Relaxed point defects in SrSiO3 (Pm-3m)

Each is one defect in a periodic cell, named by the atoms that it adds and removes. Nearby atoms may have rearranged, and its site needn't be the most stable one. Unless it was free, the lattice is the bulk crystal's, which may come from another functional.

One interstitial He atom (HeO12Si4Sr4), relaxed in r2SCAN with the lattice free:
21
Lattice="-3.6803 -3.6803 -3.7129 -3.6803 -3.6803 3.7129 -3.6803 3.6803 3.7129" pbc="T T T"
Si -5.509 -5.509 -1.856
He -3.68 -3.68 -1.856
Si -5.509 -1.852 -1.856
Si -1.852 -1.852 -1.856
O -5.52 -5.52 0
O -5.52 -1.84 0
O -1.84 -1.84 0
Sr -3.68 0 0
Sr -3.68 -3.68 0.148
O -7.361 -5.431 1.856
O -5.503 -3.68 1.856
O -7.361 -1.93 1.856
O -3.68 -1.857 1.856
Si -5.532 -1.829 1.856
O -5.431 0 1.856
O -1.93 0 1.856
Sr -3.68 -3.68 3.565
O -5.52 -1.84 3.713
Sr -3.68 0 3.713
O -7.361 -1.823 5.569
O -5.538 0 5.569

One Si vacancy (O48Si15Sr16, net moment 4 μB), relaxed in r2SCAN:
79
Lattice="-7.3156 -7.3156 0 0 7.3156 7.3156 -7.3156 0 -7.3156" pbc="T T T"
Sr -14.565 -7.25 -7.25
Sr -11.039 -3.724 -7.25
Si -9.144 -1.829 -5.487
Sr -11.039 -7.25 -3.724
Sr -14.565 -3.724 -3.724
Sr -11.039 -3.724 -3.724
O -9.144 -1.829 -3.651
Sr -7.25 0.066 -3.724
Sr -7.343 -3.631 -3.631
Sr -10.946 -0.027 -3.631
O -5.487 1.829 -3.42
Si -9.144 -5.487 -1.829
O -9.144 -3.651 -1.829
Si -12.802 -1.829 -1.829
O -10.967 -1.829 -1.829
Si -9.144 -1.829 -1.829
O -7.322 -1.829 -1.829
Si -5.487 -1.829 -1.829
O -9.144 -0.007 -1.829
O -5.487 -0.027 -1.793
Si -9.144 1.829 -1.829
O -7.343 1.829 -1.793
Si -5.487 1.829 -1.759
O -3.63 1.829 -1.793
O -5.487 3.685 -1.793
Sr -10.946 -3.631 -0.027
O -9.144 -1.829 -0.007
O -5.487 -1.793 -0.027
Sr -7.343 -0.027 -0.027
Sr -3.631 -0.027 -0.027
O -9.109 1.829 -0.027
O -5.487 1.829 0.011
O -1.865 1.829 -0.027
Sr -7.343 3.685 -0.027
O -5.487 5.451 -0.027
Sr -7.25 -3.724 0.066
Sr -11.039 0.066 0.066
O -5.487 -3.42 1.829
Si -9.144 -1.829 1.829
O -7.343 -1.793 1.829
Si -5.487 -1.759 1.829
O -3.63 -1.793 1.829
O -9.109 -0.027 1.829
O -5.487 0.011 1.829
O -1.865 -0.027 1.829
O -10.736 1.829 1.829
Si -9.075 1.829 1.829
O -7.304 1.829 1.829
Si -5.487 1.829 1.829
O -3.669 1.829 1.829
Si -1.898 1.829 1.829
O -0.238 1.829 1.829
O -5.487 3.646 1.829
O -9.109 3.685 1.829
O -1.865 3.685 1.829
Si -5.487 5.417 1.829
O -7.343 5.451 1.829
O -3.63 5.451 1.829
O -5.487 7.078 1.829
O -5.487 1.829 3.646
O -5.487 -1.793 3.685
Sr -7.343 -0.027 3.685
O -9.109 1.829 3.685
O -1.865 1.829 3.685
Sr -3.631 3.685 3.685
O -5.487 5.451 3.685
O -1.829 5.487 3.664
Si -5.487 1.829 5.417
O -5.487 -0.027 5.451
O -7.343 1.829 5.451
O -3.63 1.829 5.451
O -5.487 3.685 5.451
O -1.829 3.664 5.487
O -3.651 5.487 5.487
Si -1.829 5.487 5.487
O -0.007 5.487 5.487
O -1.829 7.309 5.487
O -5.487 1.829 7.078
O -1.829 5.487 7.309
